Relaxed structures from a DFT study of the reaction SiH3* → SiH3(g) (desorption of a radical) at a surface Si atom on otherwise H-covered 4H-SiC(0001)

They can include metastable forms and reference structures, such as a clean host or a free molecule. Learned potentials proposed many of the starting structures, and made any amorphous part.

A slab (C48H26Si49), relaxed in r2SCAN+rVV10 with the first 36 atoms held:
123
Lattice="10.6518 0 0 -5.3259 9.2247 0 0 0 25" pbc="T T F"
H 1.775 0 6
H 7.101 0 6
H -0.888 1.538 6
H 4.438 1.538 6
H 1.775 3.075 6
H 7.101 3.075 6
H -0.888 4.612 6
H 4.438 4.612 6
H -3.551 6.15 6
H 1.775 6.15 6
H -0.888 7.687 6
H 4.438 7.687 6
C 1.775 0 7.08
C 7.101 0 7.08
C -0.888 1.538 7.08
C 4.438 1.538 7.08
C 1.775 3.075 7.08
C 7.101 3.075 7.08
C -0.888 4.612 7.08
C 4.438 4.612 7.08
C -3.551 6.15 7.08
C 1.775 6.15 7.08
C -0.888 7.687 7.08
C 4.438 7.687 7.08
Si 3.551 0 7.707
Si 8.877 0 7.707
Si 0.888 1.538 7.707
Si 6.213 1.538 7.707
Si -1.775 3.075 7.707
Si 3.551 3.075 7.707
Si 0.888 4.612 7.707
Si 6.213 4.612 7.707
Si -1.775 6.15 7.707
Si 3.551 6.15 7.707
Si -4.438 7.687 7.707
Si 0.888 7.687 7.707
C 3.55 0.001 9.588
C 8.877 0 9.588
C 0.888 1.538 9.589
C 6.213 1.538 9.588
C -1.774 3.075 9.589
C 3.55 3.075 9.589
C 0.888 4.612 9.589
C 6.213 4.612 9.588
C -1.775 6.15 9.588
C 3.55 6.149 9.588
C -4.439 7.687 9.588
C 0.887 7.687 9.588
Si 0.001 0.001 10.223
Si 5.326 0 10.221
Si 2.663 1.538 10.225
Si 7.989 1.538 10.221
Si 0.001 3.075 10.225
Si 5.325 3.075 10.223
Si -2.662 4.612 10.22
Si 2.662 4.612 10.225
Si 0.001 6.149 10.223
Si 5.325 6.149 10.22
Si -2.663 7.688 10.221
Si 2.663 7.687 10.221
C 0.001 0.002 12.113
C 5.325 0 12.11
C 2.662 1.538 12.117
C 7.989 1.538 12.11
C 0.001 3.075 12.117
C 5.324 3.075 12.113
C -2.662 4.612 12.109
C 2.662 4.611 12.117
C 0.001 6.148 12.113
C 5.325 6.149 12.109
C -2.663 7.688 12.109
C 2.663 7.686 12.11
Si 3.55 0 12.739
Si 8.876 -0.001 12.735
Si 0.889 1.539 12.749
Si 6.214 1.538 12.735
Si -1.775 3.075 12.739
Si 3.548 3.075 12.749
Si 0.889 4.61 12.749
Si 6.215 4.612 12.734
Si 3.55 6.15 12.739
Si -1.776 6.151 12.734
Si 0.887 7.688 12.736
Si 6.213 7.686 12.734
C 3.55 0.001 14.625
C 0.888 1.536 14.639
C 6.217 1.537 14.618
C -1.775 3.075 14.625
C 3.552 3.076 14.639
C 0.887 4.613 14.639
C 6.218 4.612 14.615
C 3.55 6.149 14.625
C -1.777 6.154 14.615
C 0.886 7.69 14.618
C 6.211 7.684 14.615
C 3.549 9.222 14.618
Si 7.101 0 15.237
Si 4.446 1.535 15.241
Si 9.758 1.532 15.241
Si 7.101 3.075 15.238
Si -0.895 4.619 15.24
Si 4.448 4.616 15.24
Si -3.551 6.15 15.235
Si 1.774 6.158 15.241
Si -0.888 7.687 15.238
Si 4.439 7.688 15.238
Si -3.552 9.215 15.24
Si 1.776 3.075 15.299
H 7.102 0 16.728
H 4.473 1.526 16.73
H 9.736 1.513 16.73
H 7.095 3.076 16.73
H -0.924 4.642 16.728
H 4.482 4.629 16.728
H -3.551 6.15 16.726
H 1.768 6.185 16.73
H -0.885 7.681 16.73
H 4.442 7.692 16.729
H -3.558 9.178 16.728
Si 1.775 3.075 17.689
H 2.395 1.836 18.215
H 0.392 3.158 18.214
H 2.539 4.232 18.215
